Relaxed structures from a DFT study of interstitial W inside the layer in free-standing monolayer WSe2 (2H) under 4% biaxial tension

They can include metastable forms and reference structures, such as a clean host or a free molecule. Learned potentials proposed many of the starting structures, and made any amorphous part.

A slab (Se72W37, net moment 2 μB), relaxed in HSE06:
109
Lattice="20.5122 0 0 -10.2561 17.7641 0 0 0 19" pbc="T T F"
Se 0 2.264 7.849
Se -1.721 5.183 7.804
Se 1.721 5.183 7.804
Se -4.897 16.656 7.799
Se 4.898 16.656 7.799
Se 3.311 1.896 7.946
Se 17.201 1.896 7.946
Se 6.827 1.972 7.889
Se 10.256 1.982 7.881
Se 13.686 1.972 7.889
Se 5.121 4.92 7.893
Se 8.545 4.936 7.886
Se 11.968 4.936 7.886
Se 15.392 4.92 7.893
Se 6.847 7.893 7.88
Se 10.256 7.897 7.884
Se 13.666 7.893 7.88
Se -3.443 7.955 7.878
Se 0 8.011 7.871
Se 3.444 7.955 7.878
Se -5.113 10.843 7.874
Se 5.114 10.843 7.874
Se -1.699 10.869 7.867
Se 1.7 10.869 7.867
Se 8.547 10.861 7.887
Se 11.966 10.861 7.887
Se -6.711 13.751 7.856
Se -3.339 13.759 7.868
Se 0 13.797 7.866
Se 3.34 13.76 7.868
Se 6.712 13.751 7.856
Se 10.256 13.874 7.937
Se -8.33 16.686 7.888
Se 8.331 16.687 7.888
Se -1.657 16.76 7.876
Se 1.658 16.76 7.876
W 10.256 0.003 9.5
W 1.387 0.798 9.5
W 19.125 0.798 9.5
W 5.102 2.935 9.5
W 15.411 2.935 9.5
W 8.544 2.959 9.5
W 11.969 2.959 9.5
W -1.686 3.377 9.5
W 1.687 3.377 9.5
W 6.833 5.922 9.5
W 10.256 5.923 9.5
W 13.68 5.922 9.5
W -3.427 5.999 9.5
W 3.428 5.999 9.5
W 0 6.076 9.5
W -1.718 8.935 9.5
W 1.719 8.935 9.5
W 5.144 8.896 9.5
W 8.547 8.882 9.5
W 11.966 8.882 9.5
W 15.369 8.896 9.5
W -6.798 11.817 9.5
W -3.39 11.816 9.5
W 0 11.844 9.5
W 3.391 11.816 9.5
W 6.799 11.817 9.5
W 10.256 11.848 9.5
W -8.36 14.706 9.5
W -4.993 14.749 9.5
W 4.993 14.749 9.5
W 8.361 14.706 9.5
W -1.67 14.775 9.5
W 1.671 14.775 9.5
W -6.484 17.504 9.5
W 6.484 17.504 9.5
W -3.347 17.734 9.5
W 3.348 17.734 9.5
Se 3.312 1.896 11.054
Se 17.201 1.896 11.054
Se 6.827 1.972 11.111
Se 10.256 1.982 11.119
Se 13.686 1.972 11.111
Se 5.121 4.919 11.107
Se 8.545 4.936 11.114
Se 11.968 4.936 11.114
Se 15.392 4.92 11.107
Se 6.846 7.893 11.12
Se 10.256 7.897 11.116
Se 13.666 7.893 11.12
Se -3.443 7.955 11.122
Se 0 8.011 11.129
Se 3.444 7.955 11.122
Se -5.113 10.843 11.126
Se 5.114 10.843 11.126
Se -1.699 10.869 11.133
Se 1.7 10.869 11.133
Se 8.547 10.861 11.113
Se 11.966 10.861 11.113
Se -6.711 13.751 11.144
Se -3.339 13.76 11.132
Se 0 13.797 11.134
Se 3.34 13.76 11.132
Se 6.712 13.751 11.144
Se 10.256 13.874 11.063
Se -8.33 16.687 11.112
Se 8.331 16.687 11.112
Se -1.657 16.76 11.124
Se 1.658 16.76 11.124
Se 0.001 2.264 11.151
Se -1.721 5.183 11.196
Se 1.721 5.183 11.196
Se -4.897 16.656 11.201
Se 4.898 16.656 11.201

A slab (Se72W37), relaxed in HSE06:
109
Lattice="20.5122 0 0 -10.2561 17.7641 0 0 0 19" pbc="T T F"
Se 0 2.297 7.846
Se -1.721 5.201 7.801
Se 1.722 5.201 7.801
Se -4.935 16.657 7.796
Se 4.936 16.657 7.797
Se 3.301 1.905 7.944
Se 17.212 1.905 7.944
Se 6.818 1.967 7.889
Se 10.257 1.973 7.881
Se 13.695 1.967 7.89
Se 5.119 4.918 7.89
Se 8.543 4.924 7.887
Se 11.97 4.924 7.887
Se 15.394 4.918 7.891
Se 6.845 7.884 7.881
Se 10.257 7.877 7.879
Se 13.668 7.884 7.881
Se -3.448 7.965 7.88
Se 0 8.025 7.87
Se 3.449 7.965 7.88
Se 8.54 10.833 7.889
Se 11.973 10.833 7.889
Se -5.122 10.852 7.869
Se -1.704 10.881 7.87
Se 1.705 10.881 7.87
Se 5.123 10.852 7.869
Se -6.786 13.769 7.882
Se -3.367 13.768 7.872
Se 0 13.808 7.868
Se 3.368 13.768 7.872
Se 6.786 13.769 7.882
Se 10.257 13.775 7.878
Se -8.407 16.695 7.9
Se 8.407 16.695 7.9
Se -1.671 16.76 7.88
Se 1.672 16.761 7.88
W 10.256 -0.001 9.5
W 1.374 0.828 9.5
W 19.139 0.828 9.5
W 5.097 2.937 9.5
W 8.542 2.948 9.5
W 11.971 2.948 9.5
W 15.416 2.937 9.5
W -1.689 3.404 9.5
W 1.689 3.404 9.5
W 6.829 5.912 9.5
W 10.257 5.91 9.5
W 13.684 5.912 9.5
W -3.432 6.004 9.5
W 3.433 6.004 9.5
W 0 6.091 9.5
W -1.719 8.945 9.5
W 1.72 8.945 9.5
W 5.151 8.906 9.5
W 8.551 8.858 9.5
W 11.962 8.858 9.5
W 15.362 8.906 9.5
W -6.805 11.812 9.5
W -3.405 11.821 9.5
W 3.406 11.821 9.5
W 6.806 11.812 9.5
W 10.257 11.819 9.5
W 0 11.855 9.5
W 8.519 14.685 9.5
W 11.994 14.686 9.5
W -5.034 14.757 9.5
W -1.683 14.778 9.5
W 1.684 14.778 9.5
W 5.034 14.757 9.5
W -6.523 17.493 9.5
W 6.524 17.493 9.5
W -3.373 17.731 9.5
W 3.373 17.731 9.5
Se 3.301 1.905 11.056
Se 17.212 1.905 11.056
Se 6.818 1.967 11.11
Se 10.256 1.973 11.12
Se 13.694 1.967 11.111
Se 5.119 4.918 11.109
Se 8.543 4.924 11.113
Se 11.97 4.924 11.114
Se 15.394 4.918 11.11
Se 6.845 7.884 11.119
Se 10.256 7.877 11.121
Se 13.668 7.884 11.119
Se -3.448 7.965 11.121
Se 0 8.025 11.131
Se 3.449 7.965 11.12
Se 8.54 10.833 11.111
Se 11.973 10.833 11.111
Se -5.122 10.852 11.131
Se -1.704 10.881 11.131
Se 1.705 10.881 11.131
Se 5.123 10.852 11.131
Se -6.786 13.769 11.118
Se -3.367 13.768 11.128
Se 0 13.808 11.132
Se 3.368 13.768 11.128
Se 6.787 13.769 11.118
Se 10.257 13.775 11.122
Se -8.407 16.695 11.1
Se 8.408 16.695 11.1
Se -1.672 16.761 11.12
Se 1.672 16.761 11.12
Se 0.001 2.297 11.154
Se -1.721 5.201 11.199
Se 1.722 5.201 11.199
Se -4.935 16.657 11.203
Se 4.936 16.657 11.204

A slab (Se72W37, charge -1, net moment 1 μB), relaxed in r2SCAN+rVV10:
109
Lattice="20.5869 0 0 -10.2934 17.8287 0 0 0 19" pbc="T T F"
Se -8.673 16.336 7.375
Se 3.415 1.953 8.225
Se 0.074 2.252 8.163
Se 8.614 4.952 8.249
Se -1.688 5.148 8.188
Se 1.773 5.062 8.25
Se 6.878 7.923 8.237
Se 10.314 7.917 8.233
Se 13.747 7.918 8.236
Se -3.432 7.977 8.245
Se 3.448 7.951 8.246
Se -5.127 10.907 8.22
Se -1.718 10.92 8.241
Se 1.69 10.898 8.245
Se 5.111 10.866 8.233
Se 8.554 10.87 8.221
Se 12.022 10.889 8.202
Se -6.772 13.845 8.185
Se 3.343 13.81 8.245
Se 6.732 13.789 8.207
Se 10.176 13.812 8.169
Se -3.412 13.891 8.25
Se 4.94 16.715 8.175
Se 8.358 16.719 8.212
Se 17.327 1.861 8.33
Se 6.886 1.981 8.301
Se 10.318 1.984 8.268
Se 13.776 1.953 8.27
Se 12.053 4.94 8.252
Se 15.498 4.922 8.265
Se 5.178 4.962 8.261
Se 0.017 7.988 8.254
Se -0.032 13.866 8.254
Se -1.719 16.85 8.277
Se 1.652 16.818 8.261
Se -5.123 16.911 8.336
W 1.29 0.158 9.014
W -8.588 14.896 9.616
W 8.592 8.91 9.849
W 12.026 8.922 9.842
W 6.815 11.847 9.846
W -6.85 11.885 9.821
W 10.289 11.873 9.807
W 8.445 14.736 9.816
W 6.916 0.003 9.941
W 10.282 0.001 9.893
W 19.318 0.718 9.859
W 15.516 2.927 9.877
W 5.156 2.999 9.899
W 8.614 2.991 9.888
W 12.052 2.96 9.875
W 1.832 3.126 9.883
W -1.634 3.319 9.888
W 10.33 5.946 9.862
W 13.767 5.941 9.862
W -3.392 6.01 9.871
W 0.025 6.026 9.881
W 3.475 5.999 9.881
W 6.903 5.959 9.864
W -5.149 8.949 9.857
W 1.731 8.944 9.875
W 5.158 8.913 9.865
W -1.718 8.959 9.87
W -3.432 11.9 9.86
W -0.017 11.892 9.876
W 3.396 11.851 9.87
W 1.664 14.831 9.883
W 5.033 14.795 9.864
W -5.118 14.886 9.86
W -1.715 14.864 9.891
W 6.559 17.558 9.869
W 3.378 17.765 9.879
W 3.679 0.17 10.094
Se -8.597 16.911 11.195
Se 10.307 13.921 11.337
Se 17.287 1.884 11.44
Se 8.587 10.902 11.45
Se 12.011 10.92 11.444
Se -6.939 13.927 11.36
Se 6.901 2.022 11.517
Se 10.33 1.997 11.503
Se 13.776 1.958 11.483
Se 0.048 2.192 11.481
Se 15.488 4.933 11.472
Se 5.202 4.994 11.494
Se 8.621 4.978 11.492
Se 12.053 4.954 11.48
Se 1.764 5.065 11.521
Se 6.892 7.936 11.482
Se 10.32 7.936 11.469
Se 13.735 7.933 11.471
Se -3.444 7.986 11.488
Se 0.012 7.995 11.498
Se 3.456 7.961 11.502
Se -5.163 10.93 11.473
Se -1.732 10.919 11.495
Se 1.695 10.899 11.503
Se 5.132 10.873 11.488
Se 3.361 13.806 11.501
Se 6.777 13.794 11.478
Se -3.442 13.862 11.489
Se -0.027 13.853 11.514
Se 8.404 16.703 11.476
Se -1.677 16.83 11.539
Se 1.667 16.816 11.509
Se 3.504 2.141 11.623
Se -1.7 5.148 11.576
Se 4.954 16.706 11.57
Se -5.016 16.778 11.625

A slab (Se72W37, charge -1, net moment 3 μB), relaxed in r2SCAN+rVV10:
109
Lattice="20.5869 0 0 -10.2934 17.8287 0 0 0 19" pbc="T T F"
Se 4.909 16.607 7.714
Se -1.703 5.296 7.775
Se -8.395 16.721 7.778
Se 13.811 1.928 7.929
Se -0.042 1.992 7.916
Se 3.437 1.956 7.897
Se 6.883 1.975 7.881
Se 10.328 1.969 7.881
Se 17.23 2.255 7.885
Se 5.148 4.933 7.887
Se 8.597 4.931 7.884
Se 12.041 4.932 7.893
Se 1.7 4.982 7.896
Se 15.453 5.097 7.868
Se 3.437 7.914 7.878
Se 6.87 7.888 7.881
Se 10.3 7.898 7.88
Se 0.017 8.04 7.873
Se 13.709 7.97 7.876
Se -3.451 8.067 7.873
Se 5.139 10.843 7.877
Se -5.155 10.937 7.871
Se 1.696 10.894 7.87
Se 8.581 10.851 7.884
Se 12.002 10.89 7.875
Se -1.727 10.951 7.868
Se -6.839 13.836 7.882
Se 3.352 13.758 7.867
Se 6.831 13.78 7.884
Se 10.287 13.832 7.882
Se -3.429 13.876 7.871
Se -0.029 13.856 7.869
Se -5.088 16.822 7.873
Se -1.715 16.829 7.875
Se 1.653 16.791 7.882
Se 8.618 16.788 7.892
W 18.723 0.972 9.502
W 5.162 2.949 9.501
W 12.049 2.935 9.501
W 1.736 2.993 9.501
W 8.606 2.952 9.501
W 15.447 3.161 9.502
W -1.729 3.537 9.501
W 3.431 5.947 9.501
W 6.873 5.915 9.501
W 10.314 5.922 9.501
W 13.732 6.008 9.501
W -3.408 6.123 9.501
W -0.016 6.093 9.501
W 1.734 8.949 9.501
W 5.152 8.88 9.501
W 8.584 8.876 9.501
W 11.998 8.924 9.501
W -5.173 8.988 9.501
W -1.717 9.012 9.501
W 3.405 11.821 9.501
W 6.851 11.817 9.501
W -3.438 11.917 9.501
W -0.015 11.897 9.501
W 10.295 11.859 9.501
W 13.72 11.877 9.501
W 5.046 14.712 9.5
W -8.543 14.825 9.501
W 1.67 14.804 9.501
W 8.561 14.779 9.501
W -5.122 14.851 9.501
W -1.724 14.852 9.501
W 6.439 17.241 9.499
W -9.923 17.597 9.502
W 3.414 17.658 9.501
W -6.81 17.751 9.501
W -3.406 17.821 9.501
W -0.02 17.815 9.501
Se 13.81 1.927 11.073
Se -0.041 1.993 11.087
Se 3.437 1.956 11.105
Se 6.883 1.975 11.121
Se 10.327 1.969 11.121
Se 17.231 2.256 11.119
Se 5.148 4.933 11.115
Se 8.597 4.931 11.118
Se 12.041 4.932 11.11
Se 1.7 4.982 11.106
Se 15.452 5.098 11.135
Se 3.437 7.914 11.123
Se 6.87 7.888 11.121
Se 10.3 7.898 11.122
Se 0.017 8.04 11.129
Se 13.709 7.971 11.127
Se -3.451 8.067 11.13
Se 5.139 10.843 11.124
Se -5.155 10.937 11.131
Se 1.697 10.894 11.132
Se 8.581 10.851 11.118
Se 12.002 10.89 11.127
Se -1.727 10.951 11.134
Se -6.839 13.836 11.12
Se 3.352 13.758 11.134
Se 6.831 13.78 11.118
Se 10.287 13.832 11.12
Se -3.429 13.876 11.131
Se -0.029 13.856 11.132
Se -5.088 16.822 11.129
Se -1.715 16.829 11.126
Se 1.653 16.791 11.119
Se 8.616 16.787 11.111
Se -1.703 5.296 11.228
Se -8.394 16.721 11.225
Se 4.91 16.607 11.286

A slab (Se72W37, charge -1, net moment 1 μB), relaxed in r2SCAN+rVV10:
109
Lattice="20.5869 0 0 -10.2934 17.8287 0 0 0 19" pbc="T T F"
Se 6.625 13.632 7.709
Se 0.012 2.332 7.775
Se -6.684 13.751 7.777
Se 3.41 2.013 7.896
Se 6.861 1.96 7.886
Se 10.313 1.958 7.883
Se 13.758 1.959 7.89
Se 17.168 2.134 7.863
Se 5.151 4.942 7.878
Se 8.584 4.915 7.879
Se 12.015 4.926 7.877
Se 15.423 5.001 7.874
Se -1.736 5.101 7.871
Se 1.731 5.075 7.87
Se 3.411 7.924 7.868
Se 6.854 7.871 7.875
Se 10.295 7.878 7.881
Se 13.715 7.92 7.873
Se -3.442 7.969 7.868
Se -0.013 7.983 7.866
Se 5.067 10.785 7.865
Se 8.545 10.806 7.881
Se -5.126 10.867 7.88
Se -1.715 10.906 7.869
Se 1.686 10.885 7.867
Se 12 10.86 7.879
Se 3.369 13.818 7.88
Se 10.329 13.818 7.889
Se -3.373 13.85 7.871
Se 0.001 13.858 7.873
Se -5.143 16.811 7.898
Se -1.694 16.831 7.88
Se 1.754 16.825 7.878
Se 5.244 16.782 7.931
Se -8.624 16.852 7.917
Se 8.659 17.125 7.878
W 3.449 0.022 9.5
W 17.173 0.202 9.499
W -0.014 0.571 9.5
W 8.587 2.942 9.499
W 5.144 2.975 9.5
W 12.03 2.951 9.499
W 15.447 3.038 9.499
W 1.694 3.132 9.5
W -1.695 3.158 9.5
W 6.867 5.909 9.499
W 10.299 5.903 9.499
W -3.459 6.021 9.499
W -0.001 6.044 9.5
W 3.448 5.979 9.5
W 13.71 5.954 9.499
W 5.12 8.849 9.5
W 8.566 8.844 9.499
W -1.724 8.948 9.499
W 1.699 8.928 9.5
W 12.009 8.888 9.498
W 15.433 8.907 9.499
W 6.761 11.736 9.5
W 3.385 11.832 9.499
W 10.275 11.806 9.498
W -6.833 11.854 9.499
W -3.407 11.881 9.499
W -0.008 11.881 9.499
W 8.152 14.256 9.5
W -8.213 14.63 9.5
W 5.134 14.678 9.499
W -5.096 14.774 9.5
W -1.69 14.849 9.499
W 1.696 14.844 9.499
W 10.133 15.83 9.499
W -3.415 17.805 9.5
W 0.03 17.808 9.499
W 3.475 17.791 9.499
Se 3.41 2.013 11.104
Se 6.862 1.96 11.113
Se 10.313 1.958 11.115
Se 13.758 1.959 11.108
Se 17.167 2.134 11.136
Se 5.152 4.943 11.121
Se 8.585 4.915 11.119
Se 12.015 4.926 11.12
Se 15.423 5.001 11.124
Se -1.737 5.101 11.129
Se 1.731 5.075 11.13
Se 3.411 7.924 11.131
Se 6.854 7.871 11.124
Se 10.296 7.878 11.116
Se 13.715 7.92 11.125
Se -3.442 7.969 11.13
Se -0.013 7.983 11.133
Se 5.067 10.785 11.134
Se 8.546 10.806 11.117
Se -5.126 10.866 11.118
Se -1.715 10.906 11.13
Se 1.686 10.886 11.132
Se 11.999 10.859 11.119
Se -3.373 13.85 11.128
Se 3.369 13.818 11.118
Se 10.331 13.816 11.108
Se 0.001 13.858 11.125
Se -8.623 16.849 11.083
Se -5.143 16.811 11.102
Se -1.693 16.831 11.119
Se 1.754 16.825 11.12
Se 5.243 16.782 11.067
Se 8.659 17.126 11.121
Se 0.011 2.332 11.226
Se -6.684 13.75 11.223
Se 6.625 13.633 11.291

A slab (Se72W37, charge -1, net moment 1 μB), relaxed in r2SCAN+rVV10:
109
Lattice="20.5869 0 0 -10.2934 17.8287 0 0 0 19" pbc="T T F"
Se 0.007 2.308 7.841
Se -1.73 5.224 7.792
Se 1.716 5.236 7.795
Se -4.954 16.712 7.789
Se 4.972 16.732 7.791
Se 3.305 1.913 7.939
Se 17.275 1.928 7.941
Se 6.836 1.957 7.898
Se 10.293 1.983 7.879
Se 13.75 1.979 7.888
Se 5.112 4.949 7.901
Se 8.561 4.941 7.886
Se 12.007 4.946 7.886
Se 15.448 4.944 7.889
Se 6.865 7.921 7.88
Se 10.287 7.911 7.88
Se 13.713 7.919 7.878
Se -3.463 7.999 7.879
Se 3.458 8.018 7.872
Se 0 8.066 7.872
Se -5.143 10.896 7.868
Se -1.709 10.928 7.868
Se 1.715 10.937 7.866
Se 5.148 10.909 7.869
Se 8.572 10.885 7.884
Se 12.012 10.88 7.886
Se -6.811 13.821 7.877
Se -3.376 13.823 7.874
Se 3.392 13.832 7.87
Se 6.824 13.837 7.88
Se 10.3 13.839 7.876
Se 0.01 13.864 7.865
Se -8.439 16.761 7.903
Se -1.666 16.818 7.875
Se 1.69 16.829 7.88
Se 8.462 16.773 7.892
W 10.299 0.001 9.5
W 1.381 0.84 9.5
W 19.221 0.843 9.5
W 5.105 2.947 9.5
W 8.57 2.956 9.5
W 12.016 2.961 9.5
W 15.474 2.958 9.5
W -1.686 3.432 9.5
W 1.692 3.438 9.5
W 6.845 5.943 9.5
W 10.284 5.933 9.5
W 13.728 5.942 9.5
W -3.443 6.029 9.5
W -0.011 6.117 9.5
W 3.407 6.063 9.5
W 8.577 8.905 9.5
W 12.003 8.898 9.5
W 15.415 8.943 9.5
W -1.729 8.986 9.5
W 1.734 8.998 9.5
W 5.166 8.954 9.5
W -6.834 11.861 9.5
W -3.418 11.868 9.5
W 0.005 11.907 9.5
W 3.424 11.881 9.5
W 6.839 11.873 9.5
W 10.292 11.874 9.5
W 12.046 14.743 9.5
W -5.059 14.812 9.5
W -1.676 14.837 9.5
W 1.7 14.838 9.5
W 5.068 14.827 9.5
W 8.561 14.761 9.5
W -6.535 17.56 9.5
W 6.563 17.564 9.5
W -3.383 17.756 9.5
W 3.404 17.8 9.5
Se 3.305 1.913 11.061
Se 17.275 1.928 11.059
Se 6.836 1.957 11.102
Se 10.293 1.983 11.121
Se 13.749 1.979 11.112
Se 5.112 4.949 11.099
Se 8.561 4.941 11.113
Se 12.007 4.946 11.113
Se 15.448 4.944 11.11
Se 6.865 7.921 11.12
Se 10.287 7.911 11.12
Se 13.713 7.919 11.122
Se -3.463 7.999 11.121
Se 3.458 8.018 11.127
Se 0.001 8.066 11.128
Se -5.143 10.896 11.132
Se -1.709 10.928 11.132
Se 1.715 10.937 11.133
Se 5.148 10.909 11.131
Se 8.572 10.885 11.115
Se 12.012 10.88 11.114
Se -6.811 13.821 11.123
Se -3.376 13.823 11.126
Se 3.392 13.832 11.13
Se 6.824 13.837 11.12
Se 10.3 13.839 11.124
Se 0.01 13.864 11.135
Se -8.439 16.761 11.096
Se -1.666 16.818 11.125
Se 1.69 16.829 11.12
Se 8.462 16.773 11.108
Se 0.008 2.309 11.159
Se -1.73 5.224 11.207
Se 1.716 5.236 11.204
Se -4.954 16.712 11.211
Se 4.972 16.732 11.209

A slab (Se72W37, charge -1, net moment 1 μB), relaxed in HSE06:
109
Lattice="20.5122 0 0 -10.2561 17.7641 0 0 0 19" pbc="T T F"
Se -1.729 5.211 7.798
Se 1.707 5.226 7.801
Se -4.915 16.635 7.795
Se 4.945 16.665 7.797
Se 3.283 1.888 7.946
Se 6.812 1.933 7.905
Se 17.215 1.914 7.946
Se 10.253 1.97 7.883
Se 13.696 1.97 7.889
Se 0.007 2.31 7.855
Se 5.078 4.929 7.91
Se 8.522 4.916 7.889
Se 11.958 4.923 7.89
Se 15.387 4.922 7.892
Se 6.834 7.886 7.884
Se 10.245 7.875 7.883
Se 13.661 7.884 7.881
Se -3.451 7.969 7.881
Se -0.002 8.039 7.874
Se 3.439 7.999 7.87
Se -5.12 10.847 7.87
Se 8.538 10.839 7.888
Se 11.969 10.832 7.891
Se -1.7 10.884 7.869
Se 1.707 10.897 7.868
Se 5.125 10.864 7.872
Se -6.769 13.755 7.876
Se -3.353 13.761 7.877
Se 0.015 13.807 7.866
Se 3.376 13.777 7.87
Se 6.788 13.778 7.88
Se 10.265 13.785 7.887
Se -8.379 16.686 7.917
Se -1.646 16.742 7.871
Se 8.418 16.705 7.902
Se 1.684 16.762 7.882
W 1.383 0.833 9.5
W 19.145 0.843 9.5
W 5.084 2.925 9.5
W 8.538 2.939 9.5
W 11.971 2.945 9.5
W 15.414 2.942 9.5
W -1.688 3.421 9.5
W 1.695 3.427 9.5
W 6.814 5.915 9.5
W 10.239 5.905 9.5
W 13.675 5.914 9.5
W -3.438 6.01 9.5
W -0.016 6.102 9.5
W 3.38 6.063 9.5
W 5.142 8.918 9.5
W 8.541 8.865 9.5
W 11.956 8.856 9.5
W 15.358 8.904 9.5
W -1.722 8.953 9.5
W 1.725 8.969 9.5
W -6.801 11.807 9.5
W -3.4 11.815 9.5
W 3.408 11.835 9.5
W 6.809 11.823 9.5
W 10.254 11.821 9.5
W 0.005 11.86 9.5
W -5.027 14.743 9.5
W 8.511 14.695 9.5
W 12.031 14.672 9.5
W -1.66 14.774 9.5
W 1.695 14.778 9.5
W 5.039 14.766 9.5
W -6.487 17.496 9.5
W 6.532 17.501 9.5
W -3.348 17.666 9.5
W 3.383 17.736 9.5
W 0.008 17.757 9.5
Se 3.283 1.888 11.054
Se 6.812 1.933 11.095
Se 17.215 1.914 11.053
Se 10.253 1.97 11.117
Se 13.696 1.97 11.111
Se 0.007 2.31 11.145
Se 5.078 4.929 11.09
Se 8.522 4.916 11.111
Se 11.958 4.923 11.11
Se 15.387 4.922 11.108
Se 6.834 7.885 11.116
Se 10.245 7.875 11.117
Se 13.661 7.884 11.119
Se -3.451 7.969 11.119
Se -0.002 8.039 11.126
Se 3.439 7.999 11.13
Se -5.12 10.847 11.13
Se 8.538 10.839 11.112
Se 11.969 10.832 11.109
Se -1.7 10.884 11.131
Se 1.707 10.897 11.133
Se 5.125 10.864 11.129
Se -6.769 13.755 11.124
Se -3.353 13.761 11.123
Se 0.014 13.807 11.134
Se 3.376 13.777 11.13
Se 6.788 13.778 11.12
Se 10.265 13.785 11.113
Se -8.379 16.686 11.083
Se -1.646 16.742 11.129
Se 8.418 16.704 11.098
Se 1.684 16.762 11.118
Se -1.729 5.211 11.202
Se 1.706 5.226 11.199
Se -4.915 16.635 11.205
Se 4.945 16.665 11.203

A slab (Se72W37, charge -2, net moment 2 μB), relaxed in r2SCAN+rVV10:
109
Lattice="20.5869 0 0 -10.2934 17.8287 0 0 0 19" pbc="T T F"
Se -1.707 5.241 7.794
Se 15.434 5.241 7.794
Se -8.389 16.712 7.79
Se 1.528 16.713 7.79
Se -0.129 1.907 7.941
Se 13.855 1.908 7.941
Se 3.401 1.952 7.898
Se 6.863 1.977 7.881
Se 10.326 1.952 7.898
Se 17.157 2.318 7.851
Se 1.677 4.948 7.904
Se 5.135 4.934 7.889
Se 8.592 4.934 7.889
Se 12.05 4.949 7.903
Se 3.436 7.915 7.881
Se 6.864 7.903 7.883
Se 10.291 7.915 7.881
Se 0.025 8.024 7.87
Se 13.702 8.024 7.87
Se -3.43 8.072 7.877
Se -5.14 10.939 7.865
Se -1.719 10.939 7.865
Se 1.714 10.902 7.869
Se 5.143 10.878 7.887
Se 8.584 10.878 7.887
Se 12.013 10.901 7.869
Se -6.812 13.825 7.873
Se -0.048 13.826 7.873
Se 3.381 13.821 7.873
Se 6.864 13.84 7.882
Se 10.347 13.821 7.873
Se -3.43 13.862 7.864
Se -5.103 16.814 7.873
Se -1.758 16.814 7.873
Se 5.016 16.757 7.908
Se 8.711 16.756 7.909
W 15.783 0.844 9.5
W 18.53 0.844 9.5
W 1.67 2.942 9.5
W 5.137 2.948 9.5
W 8.59 2.948 9.5
W 12.057 2.942 9.5
W -1.733 3.443 9.5
W 15.459 3.443 9.5
W 3.416 5.939 9.5
W 6.864 5.923 9.5
W 10.311 5.938 9.5
W -3.43 6.12 9.5
W -0.026 6.077 9.5
W 13.753 6.077 9.5
W 1.735 8.949 9.5
W 5.148 8.897 9.5
W 8.579 8.897 9.5
W 11.992 8.949 9.5
W -5.163 9.005 9.5
W -1.696 9.005 9.5
W -6.848 11.874 9.5
W -3.43 11.91 9.5
W -0.012 11.874 9.5
W 3.403 11.866 9.5
W 6.864 11.87 9.5
W 10.324 11.865 9.5
W 5.103 14.74 9.5
W 8.625 14.739 9.5
W -8.494 14.812 9.5
W -5.114 14.835 9.5
W -1.746 14.835 9.5
W 1.634 14.813 9.5
W -9.97 17.561 9.5
W 3.109 17.562 9.5
W -6.816 17.751 9.5
W -3.43 17.821 9.5
W -0.045 17.751 9.5
Se -0.129 1.907 11.059
Se 13.855 1.908 11.059
Se 3.401 1.952 11.102
Se 6.863 1.977 11.119
Se 10.326 1.952 11.102
Se 17.157 2.318 11.149
Se 1.677 4.948 11.097
Se 5.135 4.934 11.111
Se 8.592 4.934 11.111
Se 12.05 4.948 11.097
Se 3.436 7.915 11.119
Se 6.864 7.903 11.117
Se 10.291 7.915 11.119
Se 0.025 8.024 11.13
Se 13.702 8.024 11.13
Se -3.43 8.072 11.124
Se -5.14 10.939 11.135
Se -1.719 10.939 11.135
Se 1.714 10.902 11.131
Se 5.143 10.879 11.113
Se 8.584 10.879 11.113
Se 12.013 10.902 11.131
Se -6.812 13.825 11.127
Se -0.047 13.826 11.127
Se 3.381 13.821 11.126
Se 6.864 13.84 11.117
Se 10.347 13.821 11.126
Se -3.43 13.862 11.137
Se -5.103 16.814 11.127
Se -1.758 16.814 11.127
Se 5.016 16.757 11.091
Se 8.711 16.756 11.091
Se -1.707 5.241 11.206
Se 15.434 5.241 11.206
Se -8.389 16.712 11.21
Se 1.528 16.713 11.209
